Relaxed structures: amorphous SiO2/HfO2 with an oxide layer of 75% Bi and 25% Sn

Each slab has the added oxide between SiO2 below and HfO2 above. Learned potentials melted, quenched and relaxed it. DFT then relaxed only its middle, for up to 12 steps.

A slab (Bi6Hf24O109Si24Sn2), relaxed in r2SCAN:
165
Lattice="10.5 0 0 0 10.5 0 0 0 30" pbc="T T F"
O 4.412 6.795 5.439
O 7.144 5.593 5.54
O 6.762 8.245 5.578
O 9.366 8.758 5.587
O 7.743 0.365 5.773
O 1.712 7.989 5.769
O 9.973 4.476 6.021
O 1.966 5.513 5.975
Si 6.051 6.814 5.954
Si 2.872 6.86 6.159
Si 7.913 9.271 6.167
O 7.751 3.126 6.318
Si 8.308 4.665 6.344
O 5.55 1.588 6.448
Si 0.274 8.526 6.407
Si 7.18 1.645 6.648
Si 0.908 4.649 6.881
O 0.64 10.018 6.898
O 3.124 0.401 6.999
O 1.903 3.441 7.404
Si 4.538 0.977 7.566
O 5.881 6.712 7.566
O 10.245 7.582 7.607
O 8.402 5.485 7.741
O 3.268 7.054 7.737
O 7.734 9.245 7.816
Si 1.796 0.036 7.869
O 4.245 4.676 7.941
O 7.498 1.3 8.226
O 0.429 5.288 8.313
Si 4.544 6.226 8.324
Si 3.195 3.532 8.416
Si 9.655 6.299 8.392
O 5.365 10.351 8.417
O 4.045 2.17 8.524
O 1.057 1.199 8.764
Si 6.973 10.341 8.775
O 2.264 9.379 8.915
O 9.203 6.867 9.793
O 2.711 3.782 9.941
O 4.612 6.585 9.893
Si 0.427 1.025 10.289
O 7.206 9.919 10.311
O 9.336 0.745 10.358
Si 2.651 9.687 10.486
O 3.873 0.212 10.772
O 1.255 10.342 11.043
O 0.549 2.344 11.221
O 7.2 5.821 11.196
Si 8.699 6.39 11.223
O 2.974 8.302 11.233
Si 8.093 0.35 11.333
Si 3.847 6.961 11.283
Si 3.171 4.227 11.418
O 2.782 5.779 11.588
O 4.757 3.975 11.687
O 9.706 5.211 11.713
O 7.015 1.461 11.818
O 8.903 7.654 12.195
Bi 4.97 1.075 12.338
O 4.923 6.966 12.504
O 2.405 3.401 12.597
Si 0.977 2.657 12.729
O 8.713 10.158 12.677
Bi 6.056 5.251 12.798
Si 9.994 5.083 13.289
Si 9.062 8.736 13.365
O 5.299 9.784 13.358
O 10.347 3.507 13.555
O 1.181 1.375 13.687
O 0.79 5.902 13.741
O 8.677 5.539 14.124
O 10.448 8.58 14.179
O 7.881 8.383 14.494
Sn 5.948 8.989 14.99
Hf 1.109 7.192 15.136
Si 1.24 1.286 15.297
O 2.891 6.2 15.513
O 6.028 6.938 15.506
O 2.021 10.346 15.458
Hf 8.25 6.64 15.793
O 6.259 0.187 16.047
O 10.277 1.471 16.044
O 2.137 2.469 16.001
O 4.187 8.719 16.055
O 10.196 6.508 16.251
O 7.876 4.791 16.613
Sn 4.447 6.265 16.638
Si 2.873 9.512 16.551
Bi 4.233 2.321 16.665
Bi 9.951 3.488 16.761
O 5.088 4.324 16.981
O 1.878 8.29 16.997
O 7.986 8.123 17.246
O 3.208 0.098 17.707
Bi 7.346 0.525 17.792
Hf 6.916 4.293 18.308
O 5.717 6.423 18.299
O 5.976 2.223 18.445
O 8.632 3.01 18.388
O 3 5.952 18.428
O 3.3 2.657 18.587
O 0.725 2.637 18.794
O 6.175 9.568 18.839
O 0.853 9.675 18.937
O 0.545 5.913 18.954
Hf 1.734 7.684 18.966
Hf 7.238 7.712 18.971
Hf 1.976 0.927 19.126
O 8.052 5.834 19.133
Hf 1.985 4.297 19.26
O 3.437 8.372 19.755
O 8.851 0.712 20.099
O 8.847 8.012 20.195
Hf 4.795 2.483 20.278
Hf 9.726 2.556 20.348
O 5.945 4.235 20.281
Bi 4.54 6.085 20.274
O 3.512 0.758 20.358
Hf 9.656 5.905 20.432
Hf 4.898 9.658 20.41
Hf 10.018 9.646 20.454
O 3.364 4.074 20.636
O 8.735 4.159 20.833
O 0.839 7.807 20.834
O 6.028 7.891 20.839
O 0.819 0.911 20.861
O 5.974 0.892 20.911
O 0.735 4.284 20.852
O 4.904 2.572 22.517
O 10.158 2.571 22.493
O 4.903 6.072 22.516
O 10.156 6.07 22.493
O 4.903 9.571 22.517
O 10.156 9.57 22.493
O 2.186 2.564 22.703
O 7.431 2.574 22.701
O 2.184 6.066 22.7
O 7.43 6.071 22.701
O 2.185 9.567 22.703
O 7.428 9.572 22.703
Hf 1.071 0.816 22.981
Hf 6.315 0.822 22.998
Hf 1.071 4.316 22.978
Hf 6.315 4.321 22.999
Hf 1.07 7.817 22.979
Hf 6.315 7.82 22.999
Hf 3.651 2.565 24.1
Hf 8.908 2.571 24.081
Hf 3.65 6.066 24.098
Hf 8.908 6.07 24.081
Hf 3.651 9.565 24.1
Hf 8.907 9.57 24.081
O 10.198 0.82 24.449
O 10.201 4.317 24.449
O 10.2 7.821 24.448
O 2.502 0.815 24.521
O 4.946 0.819 24.473
O 7.76 0.824 24.516
O 2.503 4.316 24.516
O 4.946 4.319 24.474
O 7.761 4.322 24.517
O 2.503 7.815 24.517
O 4.946 7.817 24.474
O 7.761 7.82 24.515

A slab (Bi6Hf24O109Si24Sn2), relaxed in r2SCAN:
165
Lattice="10.5 0 0 0 10.5 0 0 0 30" pbc="T T F"
O 4.008 6.889 5.445
O 0.987 2.714 5.583
O 1.86 5.415 5.571
O 1.375 8.033 5.628
O 0.278 0.039 5.775
O 5.607 4.732 5.815
O 6.736 7.254 5.829
Si 2.464 6.873 6.041
O 9.162 8.438 5.983
Si 5.41 6.345 6.139
O 5.872 1.86 6.166
Si 0.933 4.253 6.204
O 9.908 4.815 6.31
Si 0.179 8.973 6.282
Si 1.073 1.298 6.434
O 6.916 9.828 6.428
Si 6.163 3.413 6.632
Si 7.649 8.38 6.62
O 2.594 0.757 6.655
O 7.766 3.491 6.651
Si 6.219 0.589 7.163
Si 8.824 4.387 7.45
O 1.383 4.031 7.734
O 5.21 6.527 7.737
O 2.664 7.051 7.661
O 4.829 0.07 7.859
O 0.377 8.959 7.88
O 0.527 1.597 7.964
Si 3.307 0.58 8.11
O 5.564 3.476 8.133
O 8.032 5.595 8.13
O 7.77 8.082 8.231
O 7.292 1.156 8.275
Si 3.836 6.4 8.588
O 3.392 2.081 8.733
Si 0.557 3.048 8.713
O 9.531 3.603 8.691
O 3.46 4.846 8.711
Si 4.21 3.451 8.996
O 2.446 10.055 9.073
Si 8.134 6.823 9.16
Si 1.137 9.143 9.298
Si 6.972 1.323 9.918
O 9.555 6.8 9.927
O 1.512 7.658 9.888
O 4.29 6.903 10.069
O 5.628 0.446 10.221
O 1.159 3.029 10.209
O 6.996 6.79 10.267
O 0.209 9.762 10.481
O 4.375 3.44 10.566
O 6.794 2.793 10.705
O 8.165 0.645 10.758
Si 0.434 6.848 10.794
Si 5.595 6.661 11.029
O 0.956 5.404 11.217
Si 5.624 3.592 11.549
Si 1.192 3.844 11.625
Sn 5.276 9.78 11.739
O 5.75 5.22 11.77
O 5.557 7.858 12.115
Si 10.478 9.359 12.055
O 3.438 10.039 12.114
O 0.236 7.73 12.158
Si 8.076 0.369 12.372
O 0.016 3.3 12.549
O 2.548 3.754 12.503
O 8.931 9.504 12.515
O 6.596 0.043 12.937
O 5.079 2.995 12.956
O 8.163 4.263 13.119
O 0.795 10.279 13.065
O 8.622 1.625 13.165
Si 9.217 3.084 13.49
Si 3.581 3.182 13.635
Bi 7.913 6.168 13.908
Bi 2.638 10.194 14.026
O 3.062 1.753 14.216
O 3.663 4.19 14.918
O 9.618 3.057 15.041
O 6.608 5.366 15.26
O 9.36 5.931 15.438
Bi 1.244 5.907 15.616
O 3.37 6.802 15.694
Sn 4.855 5.509 16.108
O 3.428 10.09 16.466
Bi 9.024 4.189 16.679
Bi 3.595 2.152 16.983
O 0.662 4.311 16.994
O 1.29 7.407 17.061
Hf 3.381 8.332 17.241
O 5.054 3.865 17.282
O 5.228 7.189 17.278
O 2.186 2.442 18.597
O 4.609 1.711 18.831
O 7.186 5.517 18.841
O 2.131 8.852 18.828
Bi 0.652 0.288 18.94
O 9.905 2.352 18.855
O 9.92 5.595 18.927
O 4.623 9.053 18.914
O 7.109 2.025 18.953
O 2.01 5.595 18.976
O 9.948 8.898 18.959
O 7.148 9.076 18.964
Hf 0.789 3.927 19.194
Hf 6.006 3.868 19.249
Hf 0.759 7.266 19.206
Hf 5.988 7.267 19.245
O 4.734 5.553 19.279
Hf 6.088 0.259 19.414
Hf 8.624 2.116 20.445
O 2.233 0.356 20.496
Hf 3.338 2.071 20.488
Hf 8.609 5.563 20.477
Hf 8.613 9.009 20.47
Hf 3.343 9.053 20.531
Hf 3.268 5.582 20.571
O 2.206 3.765 20.748
O 7.492 3.83 20.708
O 7.485 7.274 20.695
O 7.517 0.315 20.796
O 10.006 0.356 20.804
O 2.18 7.34 20.786
O 4.793 3.595 20.888
O 10.036 3.86 20.924
O 10.008 7.274 20.941
O 4.758 7.426 20.946
O 4.768 0.276 20.968
O 3.627 2.051 22.615
O 8.878 2.054 22.604
O 3.627 5.55 22.615
O 8.881 5.556 22.601
O 3.623 9.058 22.616
O 8.877 9.065 22.601
O 0.909 2.055 22.807
O 6.155 2.052 22.809
O 0.91 5.552 22.803
O 6.155 5.555 22.801
O 0.907 9.057 22.808
O 6.153 9.055 22.802
Hf 5.039 0.304 23.098
Hf 10.293 0.307 23.089
Hf 5.042 3.803 23.095
Hf 10.295 3.803 23.086
Hf 5.041 7.304 23.096
Hf 10.296 7.304 23.084
Hf 2.379 2.052 24.201
Hf 7.633 2.053 24.192
Hf 2.378 5.55 24.199
Hf 7.632 5.555 24.186
Hf 2.377 9.054 24.202
Hf 7.63 9.055 24.187
O 1.231 0.305 24.622
O 3.675 0.303 24.577
O 6.485 0.302 24.62
O 8.927 0.307 24.564
O 1.231 3.804 24.622
O 3.675 3.799 24.571
O 6.486 3.808 24.617
O 8.926 3.806 24.557
O 1.234 7.301 24.617
O 3.676 7.302 24.571
O 6.487 7.306 24.615
O 8.928 7.307 24.554

A slab (Bi6Hf24O109Si24Sn2), relaxed in r2SCAN:
165
Lattice="10.5 0 0 0 10.5 0 0 0 29" pbc="T T F"
O 7.545 0.778 5.058
O 10.329 0.141 5.174
O 1.851 8.677 5.286
O 4.796 1.503 5.402
O 2.401 5.958 5.504
O 2.276 0.732 5.552
O 6.737 3.185 5.57
Si 8.825 0.057 5.787
Si 6.364 1.635 5.815
O 4.416 7.71 5.787
O 8.548 8.969 5.782
Si 2.773 7.508 5.94
Si 1.202 10.078 5.88
O 6.147 5.694 5.982
O 2.776 3.269 6.062
Si 3.366 1.736 6.169
O 0.393 4.509 6.518
Si 2.027 4.667 6.472
Si 6.69 4.343 6.683
O 9.346 6.672 6.723
Si 5.548 6.995 6.744
Si 8.456 7.984 7.048
O 8.212 4.478 7.225
O 8.913 0.657 7.319
Si 9.656 5.201 7.334
O 6.854 7.806 7.256
O 6.475 1.238 7.398
O 2.497 7.604 7.539
O 0.888 9.844 7.47
O 3.584 1.217 7.685
O 5.593 3.934 7.825
O 2.55 5.073 7.96
O 4.798 6.534 8.104
Si 7.773 1.135 8.381
Si 3.217 6.475 8.45
O 9.142 8.653 8.352
Si 0.05 9.358 8.772
O 10.115 5.268 8.881
Si 4.102 1.03 9.211
O 8.333 2.406 9.184
Si 5.466 3.703 9.416
O 4.809 10.09 9.442
O 7.401 10.458 9.431
O 5.26 2.11 9.63
O 0.655 8.118 9.64
O 10.349 0.029 9.885
O 2.936 6.525 10.042
O 4.192 4.34 10.101
O 6.823 4.299 10.083
O 2.89 1.123 10.278
Si 6.164 9.851 10.298
O 1.564 4.204 10.431
Si 0.116 4.929 10.384
Si 8.055 3.337 10.488
Si 2.924 5.058 10.754
O 6.182 8.315 10.767
O 9.405 4.054 10.997
O 8.795 7.59 11.043
Si 10.397 7.715 11.035
O 0.393 6.208 11.363
Si 10.398 10.457 11.525
O 6.27 0.184 11.712
O 7.546 2.505 11.749
Si 2.604 1.065 11.884
O 0.302 8.95 12.029
O 8.934 0.298 12.103
O 0.98 1.016 12.061
Si 7.51 1.021 12.341
Sn 7.255 7.653 12.269
O 3.139 5.12 12.357
O 3.134 2.45 12.549
O 3.282 10.335 12.669
O 6.56 5.957 12.921
Si 2.92 3.825 13.373
O 7.157 1.125 13.885
O 1.428 3.944 13.953
O 8.162 8.21 13.971
O 5.388 8.677 14.248
Bi 4.503 0.096 14.411
O 4.097 3.964 14.467
Bi 4.888 5.94 14.488
Bi 8.456 5.156 14.55
O 8.879 3.096 14.967
Sn 8.212 1.306 15.547
Bi 0.574 3.279 15.744
Bi 6.962 8.437 15.707
O 6.705 5.504 15.78
Bi 1.716 8.16 15.849
O 9.94 0.472 15.908
O 10.12 5.277 15.944
O 3.081 9.921 15.908
O 3.07 6.498 15.959
O 6.693 0.062 16.081
O 8.191 1.637 17.592
O 1.429 1.478 17.717
O 4.813 1.501 17.731
O 1.408 4.263 17.694
O 4.99 6.802 17.722
O 8.375 6.824 17.701
O 1.232 6.866 17.679
O 1.275 9.413 17.693
O 4.818 4.325 17.767
O 8.358 4.308 17.844
Hf 3.195 5.668 17.922
O 4.917 9.5 17.894
O 8.357 9.575 17.882
Hf 3.153 0.29 18.033
Hf 10.133 0.313 17.976
Hf 6.626 5.563 18.053
Hf 10.039 5.606 18.072
Hf 6.521 0.329 18.196
Hf 1.402 2.914 19.293
Hf 4.805 2.954 19.269
Hf 8.324 2.95 19.301
Hf 4.905 8.117 19.321
Hf 8.377 8.167 19.326
O 10.057 1.813 19.366
O 3.101 7.042 19.411
Hf 1.312 8.163 19.35
O 3.109 1.779 19.542
O 6.59 1.82 19.57
O 6.661 7.016 19.55
O 10.096 7.026 19.588
O 3.071 4.328 19.707
O 6.576 4.33 19.729
O 10.154 4.322 19.723
O 3.027 9.577 19.703
O 10.175 9.582 19.732
O 6.619 9.542 19.8
O 1.353 3.178 21.429
O 4.854 3.178 21.426
O 8.357 3.18 21.424
O 1.346 8.429 21.421
O 4.855 8.428 21.421
O 8.365 8.43 21.421
O 1.353 0.456 21.616
O 4.854 0.453 21.617
O 8.356 0.456 21.613
O 1.352 5.704 21.617
O 4.853 5.703 21.618
O 8.354 5.706 21.613
Hf 3.101 4.589 21.911
Hf 6.604 4.59 21.908
Hf 10.102 4.587 21.909
Hf 3.101 9.842 21.904
Hf 6.607 9.841 21.903
Hf 10.104 9.837 21.906
Hf 1.353 1.922 23.011
Hf 4.855 1.925 23.008
Hf 8.356 1.923 23.006
Hf 1.351 7.176 23.005
Hf 4.854 7.175 23.005
Hf 8.356 7.175 23.004
O 3.104 0.776 23.432
O 6.605 0.776 23.431
O 10.104 0.772 23.434
O 3.104 3.218 23.384
O 6.606 3.217 23.379
O 10.1 3.215 23.382
O 3.102 6.029 23.433
O 6.604 6.028 23.431
O 10.101 6.024 23.433
O 3.1 8.469 23.372
O 6.606 8.468 23.373
O 10.105 8.467 23.384

A slab (Bi6Hf24O109Si24Sn2), relaxed in r2SCAN:
165
Lattice="10.5 0 0 0 10.5 0 0 0 30" pbc="T T F"
O 6.318 6.711 5.442
O 3.939 5.173 5.465
O 8.316 8.392 5.621
O 1.421 1.264 5.696
O 9.181 1.003 5.762
O 1.202 4.577 5.76
O 3.978 0.631 5.897
O 5.67 9.144 5.929
O 0.269 9.429 5.897
O 8.992 4.563 5.959
O 10.44 6.802 5.968
O 6.534 1.057 6.121
Si 5.37 5.598 6.134
Si 6.825 8.054 6.203
Si 0.126 0.5 6.279
O 6.305 4.277 6.29
Si 9.786 8.22 6.327
Si 2.709 4.539 6.353
Si 10.389 5.257 6.441
Si 5.329 0.082 6.571
Si 2.78 1.459 6.565
O 3.137 3.019 6.65
Si 7.97 1.132 6.844
Si 7.769 4.099 6.949
O 8.038 2.604 7.479
O 4.993 6.322 7.534
O 2.613 5.385 7.737
O 7.034 8.044 7.832
O 0.086 0.824 7.892
O 9.595 8.329 7.942
O 8.042 10.459 7.955
O 2.591 0.856 8.066
O 10.423 5.112 8.076
O 5.168 0.045 8.194
O 7.86 4.992 8.298
Si 8.206 8.943 8.521
Si 3.793 6.082 8.578
Si 1.27 0.757 8.993
Si 9.235 4.966 9.168
O 3.295 7.435 9.308
O 4.39 5.079 9.689
Si 5.104 0.266 9.789
O 1.141 9.858 9.794
O 1.322 1.921 10.11
O 9.418 3.628 10.07
O 8.158 8.883 10.109
O 9.1 6.174 10.243
O 6.608 0.555 10.326
O 4.32 1.628 10.281
O 4.495 9.426 10.52
Si 3.65 8.049 10.778
Si 5.065 5.39 11.126
O 6.654 5.611 11.085
Si 1.092 9.491 11.377
Si 8.151 5.981 11.566
O 4.4 6.833 11.598
O 2.298 8.425 11.615
Si 1.44 1.897 11.74
Si 4.442 2.389 11.736
Si 9.279 3.314 11.672
Si 8.54 8.851 11.673
Si 7.061 0.981 11.826
O 8.185 2.131 11.822
O 10.15 8.932 11.826
O 4.804 3.976 11.894
O 1.3 0.355 12.226
O 0.237 2.858 12.247
O 2.904 2.354 12.299
O 8.117 7.42 12.315
O 8.76 4.699 12.374
O 7.763 10.1 12.416
O 5.666 1.57 12.503
O 9.437 1.39 14.769
O 4.373 5.751 15.067
O 4.664 8.775 15.061
Bi 3.108 7.467 15.181
Bi 3.224 3.94 15.266
O 1.602 5.329 15.276
Bi 8.806 9.969 15.253
O 6.843 10.242 15.812
O 5.197 3.771 16.389
Bi 0.126 1.889 16.519
O 10.027 6.956 16.594
O 6.664 7.239 16.706
Hf 5.578 9 16.83
Bi 6.042 1.794 16.948
O 9.765 3.764 16.954
Sn 0.607 5.365 17.024
Hf 5.504 5.67 17.037
O 9.295 0.323 17.115
O 3.975 7.233 17.142
O 4.497 0.269 17.253
O 2.508 3.929 17.266
Bi 8.626 7.288 18.223
O 7.034 5.023 18.397
O 7.216 9.387 18.502
O 1.732 6.067 18.585
O 7.492 1.96 18.717
O 4.931 2.241 18.819
O 2.246 9.015 18.842
O 2.343 1.815 18.894
O 10.05 1.978 18.898
O 4.503 5.416 18.878
O 9.809 5.396 18.893
O 4.782 8.838 18.924
O 9.906 9.022 18.966
Sn 3.405 3.596 19.087
Hf 8.719 3.687 19.128
Hf 3.448 0.136 19.175
Hf 8.738 0.19 19.161
Hf 3.325 7.29 19.219
O 7.138 7.161 20.294
Hf 0.899 1.943 20.436
O 1.89 3.873 20.355
Hf 6.062 5.455 20.381
Hf 0.685 5.643 20.429
Hf 6.196 8.932 20.372
Hf 0.791 8.952 20.428
Hf 6.16 1.995 20.466
O 7.266 3.747 20.62
O 1.969 0.184 20.699
O 7.268 0.233 20.664
O 4.716 0.291 20.763
O 4.673 3.697 20.849
O 9.915 3.706 20.839
O 4.672 7.159 20.847
O 1.998 7.25 20.757
O 9.958 0.283 20.858
O 9.98 7.236 20.909
O 0.593 1.974 22.521
O 5.843 1.974 22.523
O 0.593 5.483 22.518
O 5.843 5.479 22.522
O 0.595 8.981 22.52
O 5.844 8.98 22.522
O 3.316 1.984 22.716
O 8.565 1.985 22.716
O 3.316 5.483 22.717
O 8.565 5.483 22.715
O 3.316 8.982 22.715
O 8.567 8.982 22.716
Hf 4.431 0.233 23.005
Hf 9.681 0.233 23.003
Hf 4.43 3.734 23.009
Hf 9.679 3.735 23.005
Hf 4.431 7.234 23.006
Hf 9.681 7.233 23.003
Hf 1.845 1.98 24.105
Hf 7.096 1.981 24.107
Hf 1.845 5.482 24.105
Hf 7.096 5.482 24.107
Hf 1.845 8.982 24.105
Hf 7.097 8.981 24.106
O 0.552 0.233 24.477
O 2.993 0.232 24.529
O 5.803 0.233 24.478
O 8.244 0.232 24.529
O 0.553 3.734 24.474
O 2.993 3.732 24.533
O 5.803 3.732 24.48
O 8.244 3.734 24.532
O 0.552 7.234 24.477
O 2.993 7.232 24.53
O 5.803 7.236 24.478
O 8.245 7.231 24.531

A slab (Bi6Hf24O109Si24Sn2), relaxed in r2SCAN:
165
Lattice="10.5 0 0 0 10.5 0 0 0 30" pbc="T T F"
O 1.486 5.811 5.318
O 1.448 0.438 5.612
O 2.027 2.975 5.574
O 0.643 8.482 5.675
O 9.312 0.175 5.993
O 3.98 1.221 5.99
Si 1.259 4.335 6.032
O 10.128 4.132 6.071
O 6.756 0.891 6.155
Si 1.515 7.2 6.228
O 5.111 9.277 6.236
Si 0.287 9.986 6.234
Si 2.407 1.551 6.308
O 3.102 7.544 6.441
Si 5.26 0.381 6.56
Si 8.188 0.898 6.967
Si 4.492 8.036 7.119
O 7.865 5.227 7.248
O 8.543 2.497 7.294
Si 9.067 4.085 7.327
O 5.612 6.841 7.315
O 1.867 4.511 7.535
O 0.76 6.857 7.634
O 2.063 1.444 7.938
O 0.387 9.993 7.857
Si 6.961 6.324 8.113
O 5.217 0.581 8.161
O 8.077 10.421 8.312
Si 0.943 5.465 8.455
O 7.754 7.709 8.546
O 10.018 4.666 8.578
O 4.125 8.691 8.576
Si 0.948 0.635 8.859
Si 7.742 9.161 9.236
Si 4.861 9.972 9.269
O 6.623 5.529 9.463
O 10.242 1.382 9.717
O 1.757 5.822 9.791
O 6.279 9.397 9.86
O 1.731 10.496 10.091
O 8.92 8.996 10.334
O 4.172 10.463 10.632
Si 7.139 5.418 10.987
O 7.889 1.12 11.085
Si 9.501 1.24 11.196
O 8.266 4.28 11.207
O 3.193 4.2 11.348
Si 1.904 5.158 11.256
Si 2.719 10.226 11.315
O 7.954 6.764 11.399
O 0.474 4.497 11.469
Si 8.974 7.997 11.589
O 5.094 2.523 11.742
O 2.471 8.678 11.695
O 5.755 5.114 11.764
O 0.001 7.581 11.969
Si 4.613 4.003 12.11
O 10.036 0.038 12.203
O 9.78 2.473 12.208
Si 9.583 4.061 12.16
O 2.168 6.234 12.431
O 2.564 0.637 12.638
Hf 6.586 1.505 12.564
Si 1.534 7.715 12.571
O 8.374 8.701 12.925
Si 9.119 10.069 13.472
O 6.986 3.056 13.636
O 9.451 4.782 13.592
O 4.438 4.17 13.757
O 5.307 0.434 13.888
O 7.931 0.557 13.892
O 1.655 8.075 14.122
O 6.802 6.185 14.213
Sn 3.443 0.883 14.374
Bi 8.806 6.545 14.566
O 9.901 9.678 14.793
Hf 6.366 4.41 14.893
O 2.387 2.435 15.093
Bi 2.903 4.475 15.37
Sn 0.915 8.906 15.734
O 2.418 10.307 15.824
Bi 6.596 0.413 15.932
O 4.475 1.473 16.202
O 8.145 5.241 16.162
O 4.817 4.51 16.274
O 0.368 7.012 16.347
O 6.863 3.086 16.484
O 6.459 8.948 16.593
O 0.316 1.629 16.851
Hf 2.381 1.548 17.197
Bi 8.813 3.631 17.32
O 0.062 9.538 17.413
O 2.83 3.475 17.511
Hf 5.155 2.837 17.648
Bi 6.351 7.32 17.834
Si 10.479 0.52 17.975
Si 0.219 6.746 17.961
O 6.557 1.396 18.289
O 0.048 5.143 18.378
O 1.62 7.343 18.556
O 9.374 7.429 18.576
O 3.855 1.421 18.66
O 4.54 7.824 18.866
O 1.255 0.837 18.994
O 9.207 0.848 18.959
O 4.979 4.231 19.185
O 7.997 4.344 19.23
O 7.109 8.116 19.695
Bi 2.863 4.405 19.817
Hf 7.225 0.953 20.113
Hf 9.839 4.777 20.392
Hf 1.803 7.951 20.417
O 0.389 3.05 20.461
Hf 9.077 8.011 20.461
Hf 4.146 0.947 20.558
Hf 6.461 4.409 20.642
O 0.3 9.323 20.556
O 5.718 10.162 20.563
Hf 10.321 1.124 20.692
O 5.833 2.329 20.743
O 0.286 6.545 20.717
Hf 5.239 8.059 20.654
O 5.735 6.141 20.936
O 3.037 6.422 21.042
O 3.18 9.551 20.985
O 8.465 2.379 21.053
O 3.093 2.646 21.061
O 8.332 6.04 21.106
O 8.407 9.948 21.067
O 4.425 0.942 22.691
O 9.671 0.951 22.679
O 4.428 4.444 22.688
O 9.673 4.449 22.682
O 4.429 7.937 22.694
O 9.676 7.946 22.683
O 1.898 0.937 22.875
O 7.144 0.952 22.882
O 1.898 4.436 22.876
O 7.146 4.454 22.887
O 1.902 7.936 22.881
O 7.146 7.949 22.886
Hf 3.014 2.689 23.168
Hf 8.26 2.701 23.167
Hf 3.016 6.185 23.172
Hf 8.262 6.2 23.171
Hf 3.014 9.688 23.173
Hf 8.259 9.701 23.166
Hf 0.424 0.939 24.263
Hf 5.676 0.947 24.276
Hf 0.425 4.437 24.266
Hf 5.675 4.447 24.278
Hf 0.426 7.938 24.267
Hf 5.677 7.944 24.28
O 4.381 2.696 24.645
O 9.632 2.697 24.639
O 9.63 6.195 24.645
O 9.629 9.701 24.637
O 1.573 2.686 24.689
O 6.824 2.698 24.698
O 1.571 6.184 24.69
O 4.378 6.188 24.653
O 6.824 6.2 24.704
O 1.569 9.687 24.69
O 4.378 9.694 24.652
O 6.821 9.698 24.695
